Relaxed point defects in Ba2ErBiO6 (C2/m)

Each is one defect in a periodic cell, named by the atoms that it adds and removes. Nearby atoms may have rearranged, and its site needn't be the most stable one. Unless it was free, the lattice is the bulk crystal's, which may come from another functional.

Ge in place of one Bi atom (Ba12Bi5Er6GeO36, charge -1), relaxed in r2SCAN:
60
Lattice="10.4661 0 0.0008 5.2331 -9.0648 0.0004 -3.4364 0 -9.8983" pbc="T T T"
Er 12.241 -9.026 -9.859
Er 7.058 -6.043 -9.869
Er 1.774 -3.057 -9.86
O 3.699 -9.017 -8.824
O 3.699 -3.078 -8.826
O 8.966 -6.044 -8.653
Ba 8.821 -8.955 -8.613
Ba 3.417 -6.043 -8.607
Ba 8.821 -3.128 -8.61
O 6.295 -7.595 -8.531
O 11.379 -7.437 -8.515
O 0.911 -4.645 -8.516
O 6.302 -4.485 -8.533
O 1.029 -1.498 -8.519
O 6.25 -1.515 -8.52
Bi 5.274 -9.059 -7.422
Ge 10.505 -6.041 -7.421
Bi 5.273 -3.025 -7.423
O 4.243 -7.598 -6.312
O 9.636 -7.44 -6.328
O 9.633 -4.646 -6.326
O 4.25 -4.49 -6.313
O -0.938 -1.503 -6.325
O 4.284 -1.522 -6.325
Ba 12.189 -8.957 -6.229
O 1.582 -6.04 -6.194
Ba 7.132 -6.042 -6.243
Ba 1.723 -3.128 -6.23
O 6.846 -9.005 -6.017
O 6.845 -3.069 -6.018
Er 8.772 -9.027 -4.985
Er 3.487 -6.042 -4.974
Er 8.771 -3.056 -4.985
O 5.442 -6.046 -3.914
O 10.663 -3.022 -3.882
O 5.431 -0.006 -3.883
Ba 10.51 -6.043 -3.835
Ba 5.244 -9.055 -3.708
Ba 5.244 -3.028 -3.709
O 13.195 -7.584 -3.606
O 8.022 -7.518 -3.576
O 8.013 -4.562 -3.577
O 2.735 -4.494 -3.607
O 2.777 -1.509 -3.573
O 8.017 -1.505 -3.574
Bi 6.991 -6.043 -2.473
Bi 1.758 -2.999 -2.473
Bi 6.992 -0.019 -2.473
O 5.97 -7.523 -1.37
O 5.96 -4.566 -1.371
O 0.731 -1.515 -1.371
O 5.972 -1.509 -1.373
O 11.247 -7.589 -1.338
O 11.254 -4.499 -1.338
Ba 8.736 -9.055 -1.235
Ba 8.736 -3.029 -1.236
O 13.784 -9.062 -1.063
Ba 3.476 -6.045 -1.114
O 3.317 -3.014 -1.062
O 8.542 -6.037 -1.034

Ge in place of one Bi atom (Ba12Bi5Er6GeO36, charge +1, atomic moments summing to 1.7 μB), loosely relaxed in r2SCAN:
60
Lattice="10.4661 0 0.0008 5.2331 -9.0648 0.0004 -3.4364 0 -9.8983" pbc="T T T"
Er 12.252 -9.045 -9.885
Er 7.033 -6.042 -9.881
Er 1.784 -3.043 -9.883
O 3.674 -9.021 -8.794
O 3.673 -3.082 -8.794
Ba 3.512 -6.035 -8.659
Ba 3.535 -0.013 -8.656
O 8.989 -6.054 -8.597
Ba 8.791 -3.031 -8.64
O 6.281 -7.592 -8.543
O 11.353 -7.407 -8.502
O 0.878 -4.676 -8.504
O 6.288 -4.494 -8.534
O 1.011 -1.508 -8.528
O 6.224 -1.509 -8.54
Bi 5.273 -9.063 -7.422
Ge 10.505 -6.042 -7.421
Bi 5.273 -3.022 -7.422
O 4.256 -7.59 -6.311
O 9.668 -7.409 -6.34
O 9.658 -4.678 -6.34
O 4.264 -4.491 -6.301
O -0.912 -1.51 -6.306
O 4.303 -1.51 -6.316
Ba 12.22 -9.052 -6.204
Ba 7.034 -6.05 -6.186
O 1.557 -6.031 -6.246
Ba 1.778 -3.005 -6.188
O 6.872 -9.001 -6.05
O 6.872 -3.063 -6.05
Er 8.761 -9.041 -4.961
Er 3.513 -6.042 -4.963
Er 8.76 -3.039 -4.958
O 10.641 -9.056 -3.858
O 5.403 -6.052 -3.87
O 10.645 -3.047 -3.859
Ba 5.244 -9.047 -3.71
Ba 10.486 -6.032 -3.717
Ba 5.251 -3.038 -3.709
O 13.149 -7.573 -3.643
O 7.999 -7.513 -3.598
O 7.982 -4.564 -3.601
O 2.698 -4.504 -3.638
O 2.749 -1.526 -3.6
O 7.995 -1.49 -3.592
Bi 6.991 -6.042 -2.473
Bi 1.758 -3.013 -2.47
Bi 6.991 -0.005 -2.476
O 0.754 -1.528 -1.355
O 11.285 -7.58 -1.308
O 6.001 -7.52 -1.346
O 5.984 -4.571 -1.348
O 11.299 -4.51 -1.302
O 6.002 -1.494 -1.347
Ba 8.732 -9.047 -1.237
Ba 3.496 -6.053 -1.229
Ba 8.738 -3.038 -1.237
O 13.804 -9.037 -1.086
O 8.579 -6.033 -1.076
O 3.341 -3.027 -1.088

Ge in place of one Bi atom (Ba12Bi5Er6GeO36, charge +3), loosely relaxed in r2SCAN:
60
Lattice="10.4661 0 0.0008 5.2331 -9.0648 0.0004 -3.4364 0 -9.8983" pbc="T T T"
Er 1.788 -3.034 -9.897
Er 7.096 -6.04 -9.831
Ba 3.59 -6.041 -8.692
O 3.632 -3.037 -8.719
Ba 8.758 -2.993 -8.733
O -1.603 -0.005 -8.72
Ba 3.529 -0.022 -8.734
O 6.188 -7.566 -8.566
O 9.066 -6.053 -8.625
O 6.202 -4.515 -8.557
O 6.225 -1.563 -8.631
O 1.006 -1.454 -8.62
O 11.318 -7.529 -8.521
O 0.838 -4.547 -8.519
Ge 10.701 -6.042 -7.684
Bi 5.287 -2.988 -7.422
Bi 0.051 -0.03 -7.423
O 1.63 -6.045 -6.425
O -0.815 -1.637 -6.328
O 4.409 -1.38 -6.336
O 4.321 -7.634 -6.235
Ba 6.85 -6.043 -6.168
O 4.329 -4.446 -6.228
Ba 1.83 -2.97 -6.206
Ba 7.058 -0.039 -6.21
O 6.939 -9.004 -6.126
O 9.548 -6.827 -6.099
O 9.552 -5.347 -6.109
O 6.942 -3.062 -6.126
Er 3.431 -6.041 -5.004
Er 8.718 -9.062 -4.89
Er 8.714 -3.008 -4.883
O 10.613 -3.11 -3.852
O 10.611 -9 -3.841
O 5.308 -6.049 -3.782
Ba 5.244 -9.029 -3.694
O 13.104 -7.559 -3.664
O 2.651 -4.523 -3.659
Ba 5.233 -3.053 -3.69
O 2.717 -1.56 -3.699
O 7.968 -1.452 -3.683
O 7.894 -7.541 -3.597
O 7.885 -4.542 -3.609
Ba 10.501 -6.044 -3.542
Bi 6.985 -6.04 -2.459
Bi 1.753 -3.016 -2.5
Bi 6.987 -0.001 -2.493
O 0.824 -1.522 -1.359
O 11.333 -7.598 -1.254
O 6.064 -7.497 -1.268
Ba 3.5 -6.039 -1.302
O 6.051 -4.587 -1.276
O 6.075 -1.501 -1.348
O 13.864 -9.053 -1.191
Ba 8.727 -9.048 -1.202
O 8.685 -6.031 -1.174
O 11.347 -4.484 -1.25
O 3.399 -3.003 -1.197
Ba 8.726 -3.031 -1.198
Er 5.225 -9.048 -0.001

Ge in place of one Bi atom (Ba12Bi5Er6GeO36, atomic moments summing to 0.8 μB), relaxed in r2SCAN:
60
Lattice="10.4661 0 0.0008 5.2331 -9.0648 0.0004 -3.4364 0 -9.8983" pbc="T T T"
Er 12.241 -9.031 -9.871
Er 7.035 -6.042 -9.883
Er 1.776 -3.052 -9.873
O 3.686 -9.02 -8.81
O 3.684 -3.077 -8.81
Ba 8.807 -9.028 -8.626
Ba 3.446 -6.042 -8.628
O 8.98 -6.045 -8.623
Ba 8.808 -3.056 -8.625
O 6.293 -7.59 -8.534
O 11.367 -7.425 -8.505
O 0.896 -4.658 -8.507
O 6.301 -4.489 -8.534
O 1.024 -1.496 -8.526
O 6.242 -1.517 -8.527
Bi 5.273 -9.057 -7.422
Ge 10.506 -6.042 -7.422
Bi 5.273 -3.027 -7.423
O 4.244 -7.595 -6.311
O 9.651 -7.426 -6.337
O 9.644 -4.659 -6.338
O 4.253 -4.495 -6.31
O -0.93 -1.502 -6.317
O 4.289 -1.523 -6.319
Ba 12.204 -9.029 -6.216
O 1.566 -6.039 -6.221
Ba 7.1 -6.042 -6.22
Ba 1.738 -3.055 -6.218
O 6.861 -9.006 -6.034
O 6.859 -3.066 -6.033
Er 8.77 -9.032 -4.972
Er 3.51 -6.042 -4.961
Er 8.771 -3.052 -4.972
O 10.658 -9.063 -3.876
O 5.432 -6.049 -3.901
O 10.658 -3.033 -3.875
Ba 10.501 -6.042 -3.789
Ba 5.247 -9.056 -3.705
Ba 5.247 -3.029 -3.706
O 13.176 -7.579 -3.623
O 8.015 -7.515 -3.583
O 8.004 -4.564 -3.584
O 2.72 -4.499 -3.622
O 2.765 -1.517 -3.584
O 8.007 -1.497 -3.583
Bi 6.991 -6.042 -2.472
Bi 1.758 -3.006 -2.473
Bi 6.991 -0.013 -2.474
O 5.979 -7.521 -1.362
O 5.968 -4.568 -1.364
O 0.741 -1.522 -1.362
O 5.984 -1.502 -1.362
O 11.263 -7.585 -1.323
O 11.273 -4.505 -1.322
Ba 8.734 -9.054 -1.239
Ba 3.484 -6.043 -1.158
Ba 8.734 -3.029 -1.24
O 13.79 -9.051 -1.07
O 3.324 -3.021 -1.069
O 8.552 -6.036 -1.046

Ge in place of one Bi atom (Ba12Bi5Er6GeO36, charge +2, atomic moments summing to 0.9 μB), loosely relaxed in r2SCAN:
60
Lattice="10.4661 0 0.0008 5.2331 -9.0648 0.0004 -3.4364 0 -9.8983" pbc="T T T"
Er 1.801 -9.028 -9.891
Er 1.775 -3.066 -9.846
Ba 8.698 -2.891 -8.771
O -1.548 -0.092 -8.784
Ba 3.588 -6.038 -8.674
O 3.639 -3.098 -8.711
O 6.187 -7.573 -8.588
O 6.179 -1.535 -8.608
Ba 3.54 -0.023 -8.639
O 11.54 -7.491 -8.453
O 8.778 -5.915 -8.541
O 0.941 -4.802 -8.521
O 6.222 -4.494 -8.536
O 1.049 -1.518 -8.496
Ge 10.906 -6.226 -7.35
O 9.236 -5.242 -7.369
Bi 5.282 -3.012 -7.396
Bi 0.045 -0.017 -7.415
O 4.236 -7.605 -6.303
O 9.849 -7.438 -6.336
O -0.821 -1.577 -6.267
O 4.327 -1.493 -6.291
Ba 6.83 -6.062 -6.153
O 4.389 -4.498 -6.199
Ba 1.879 -2.949 -6.171
O 6.912 -8.919 -6.088
O 6.94 -2.95 -6.093
Ba 7.018 -0.052 -6.148
O 1.537 -5.776 -6.019
Er 8.796 -8.995 -4.966
Er 3.473 -6.037 -4.931
Er 8.704 -2.915 -4.832
O 10.646 -3.232 -3.904
O 5.352 -6.163 -3.806
O 7.932 -4.618 -3.754
O 5.381 -0.09 -3.755
Ba 5.291 -9.014 -3.685
Ba 5.212 -3.003 -3.674
O 2.656 -1.525 -3.693
O 13.088 -7.579 -3.64
O 8.015 -7.515 -3.58
Ba 10.526 -6.067 -3.615
O 2.803 -4.505 -3.529
O 8.039 -1.461 -3.525
Bi 6.987 -6.027 -2.495
Bi 1.751 -3.013 -2.487
Bi 12.224 -9.046 -2.412
O 5.997 -4.538 -1.379
O 0.718 -1.537 -1.388
O 6.097 -7.503 -1.289
O 11.278 -7.546 -1.258
O 11.342 -4.494 -1.257
Ba 3.518 -6.033 -1.234
Ba 8.692 -2.982 -1.162
O 6.103 -1.49 -1.24
Ba 3.507 -0.026 -1.238
O 13.825 -8.932 -1.075
O 8.588 -5.908 -1.14
O 3.359 -2.905 -1.113
Er 10.376 -6.006 -0.015
